Relaxed structures: Hg0.3125Zn0.625Cd0.0625S0.625Se0.375/Hg0.3125Zn0.6875S0.9375Se0.0625 on Hg0.3125Zn0.6875S0.9375Se0.0625(110)

Each layer is strained to the substrate's lattice, and an alloy is one quasirandom cell.

Bulk Hg0.3125Zn0.625Cd0.0625S0.625Se0.375, strained in its (110) plane (1 Cd, 5 Hg, 10 S, 6 Se and 10 Zn atoms), relaxed in r2SCAN+rVV10:
32
Lattice="7.8574 0 0 0 11.112 0 0 0 8.1503" pbc="T T T"
S 5.772 4.12 0.88
S 1.964 9.904 0.882
Zn 0.051 0.091 0.985
Zn 3.885 0.077 0.989
S 2.131 3.978 1.041
Hg 0.081 5.435 1.029
Se 5.896 9.804 1.038
Zn 3.916 5.465 1.059
S 0.136 1.36 2.912
Hg 5.839 2.7 2.949
S 3.995 6.886 2.888
Hg 1.967 8.464 2.949
S 3.795 1.209 3.044
Zn 2.017 2.693 3.031
S 7.75 7 3.025
Zn 5.841 8.3 2.991
Zn 3.932 0.13 5.127
Cd 7.796 0.189 5.138
S 2.009 3.847 5.08
Hg 0.138 5.554 5.081
Hg 3.868 5.644 5.078
Se 5.77 9.657 5.053
Se 5.9 3.976 5.218
Se 2.038 9.769 5.211
S 3.93 1.354 7.153
Zn 2.018 2.735 7.162
Zn 5.847 2.673 7.244
Se 0.008 7.126 7.166
Zn 5.835 8.437 7.164
Zn 1.985 8.479 7.235
S 0.009 1.511 7.294
Se 3.883 6.997 7.311

Bulk Hg0.3125Zn0.6875S0.9375Se0.0625, strained in its (110) plane (5 Hg, 15 S, 1 Se and 11 Zn atoms), relaxed in r2SCAN+rVV10:
32
Lattice="7.8574 0 0 0 11.112 0 0 0 7.8325" pbc="T T T"
S 5.894 4.366 0.869
S 1.971 4.22 0.996
Zn 0.046 5.564 0.99
Zn 3.891 5.561 0.992
S 2.097 9.565 0.956
Hg 0.043 11.03 0.955
Zn 3.875 11.092 0.967
S 5.754 9.705 1.093
S 3.746 1.395 2.804
S 0.131 1.519 2.921
Hg 5.829 2.807 2.875
Zn 1.968 2.89 2.91
S 0.014 6.932 2.906
S 3.92 6.899 2.92
Zn 1.985 8.242 2.907
Zn 5.877 8.221 2.91
S 5.899 9.603 4.767
Hg 0.063 0.007 4.941
Hg 3.902 0.051 4.949
S 1.982 4.171 4.876
Zn 0.111 5.598 4.866
Zn 3.828 5.597 4.869
S 1.984 9.462 4.899
Se 5.889 4.32 5.003
S 0.007 1.632 6.885
Zn 1.98 2.896 6.881
Zn 5.872 2.852 6.942
S 0.155 6.833 6.863
S 3.781 6.804 6.857
Zn 1.987 8.244 6.871
Hg 5.888 8.196 6.872
S 3.918 1.52 7.006

A superlattice of the two layers (2 Cd, 20 Hg, 50 S, 14 Se and 42 Zn atoms), relaxed in r2SCAN:
128
Lattice="7.8574 0 0 0 11.112 0 0 0 31.9655" pbc="T T T"
S 1.978 9.852 0.743
S 5.779 4.189 0.944
Zn 0.103 0.1 0.992
Zn 3.863 0.088 1.027
Hg 0.073 5.518 1.011
Zn 3.898 5.527 0.991
S 2.118 4.041 1.116
Se 5.911 9.871 1.134
S 4.001 6.94 2.839
S 0.157 1.37 2.917
Hg 1.981 8.532 2.897
Hg 5.835 2.68 2.951
S 7.763 7.056 3.014
Zn 5.844 8.337 3.047
S 3.777 1.215 3.081
Zn 2.019 2.73 3.066
Hg 3.882 5.669 5.007
Cd 7.81 0.193 5.136
S 2.013 3.883 5.1
Hg 0.136 5.581 5.056
Se 5.774 9.679 5.101
Zn 3.926 0.136 5.164
Se 5.903 3.994 5.205
Se 2.041 9.763 5.201
S 3.928 1.37 7.173
Zn 5.847 2.695 7.234
Zn 2.017 2.751 7.168
Se 0.007 7.123 7.172
Zn 5.835 8.434 7.193
Zn 1.986 8.473 7.233
S 0.009 1.527 7.278
Se 3.886 6.994 7.27
S 5.775 4.135 9.028
S 1.963 9.892 9.039
Zn 0.055 0.087 9.1
Zn 3.879 0.074 9.152
S 2.127 4.001 9.186
Hg 0.077 5.467 9.22
Zn 3.918 5.48 9.18
Se 5.898 9.81 9.203
S 0.139 1.369 11.012
S 3.985 6.927 10.994
Hg 5.828 2.681 11.076
S 3.779 1.2 11.208
Zn 2.015 2.705 11.161
S 7.751 7.009 11.23
Zn 5.845 8.308 11.159
Hg 1.951 8.502 11.156
Hg 3.862 5.64 13.142
Cd 7.793 0.194 13.216
S 1.993 3.878 13.185
Se 5.771 9.659 13.226
Zn 3.926 0.133 13.301
Se 5.881 3.982 13.326
Hg 0.108 5.576 13.316
Se 2.024 9.768 13.448
S 3.921 1.378 15.314
S 7.852 1.588 15.31
Zn 2.007 2.794 15.276
Zn 5.831 8.418 15.325
Zn 5.835 2.748 15.399
Se 3.896 6.97 15.387
Zn 1.986 8.414 15.448
Se 7.85 7.071 15.452
S 5.882 4.3 17.122
S 1.968 4.186 17.21
Hg 0 11.037 17.226
Zn 3.894 11.085 17.217
Zn 0.022 5.516 17.33
Zn 3.899 5.511 17.333
S 5.747 9.648 17.293
S 2.088 9.625 17.401
S 3.777 1.401 19.049
S 0.141 1.505 19.212
Hg 5.857 2.818 19.19
Zn 1.98 2.875 19.157
S 0.01 6.886 19.24
S 3.92 6.859 19.248
Zn 5.876 8.192 19.156
Zn 1.981 8.195 19.258
S 5.902 9.592 21.005
Hg 3.9 0.041 21.191
S 1.983 4.139 21.157
Zn 0.116 5.575 21.199
Zn 3.826 5.574 21.205
S 1.988 9.445 21.227
Hg 0.074 11.107 21.238
Se 5.89 4.297 21.329
Hg 5.88 8.201 23.118
S 0.005 1.594 23.202
Zn 1.976 2.865 23.169
S 0.152 6.829 23.167
S 3.782 6.79 23.182
Zn 1.989 8.238 23.195
S 3.912 1.484 23.28
Zn 5.867 2.807 23.255
S 5.893 4.329 25.007
S 1.969 4.185 25.127
Zn 0.044 5.529 25.096
Zn 3.893 5.525 25.136
S 2.094 9.564 25.096
Hg 0.031 11.028 25.148
Zn 3.879 11.083 25.096
S 5.75 9.681 25.205
S 3.762 1.395 26.932
Hg 5.838 2.815 27.045
S 0.014 6.905 27
Zn 1.99 8.204 27.01
Zn 5.877 8.199 27.025
S 0.131 1.506 27.118
Zn 1.974 2.87 27.063
S 3.924 6.862 27.069
S 5.912 9.589 28.876
S 1.98 4.152 29.043
Zn 0.118 5.595 28.959
Zn 3.827 5.591 29.043
S 2.002 9.473 28.959
Hg 3.927 0.032 29.074
Se 5.9 4.315 29.186
Hg 0.07 11.105 29.157
S 0.158 6.921 30.863
Zn 1.991 2.86 31.037
S 3.763 6.823 31.03
Hg 5.857 8.243 31.038
Zn 1.989 8.312 30.95
S 3.928 1.51 31.124
S 0.021 1.565 31.144
Zn 5.886 2.796 31.08
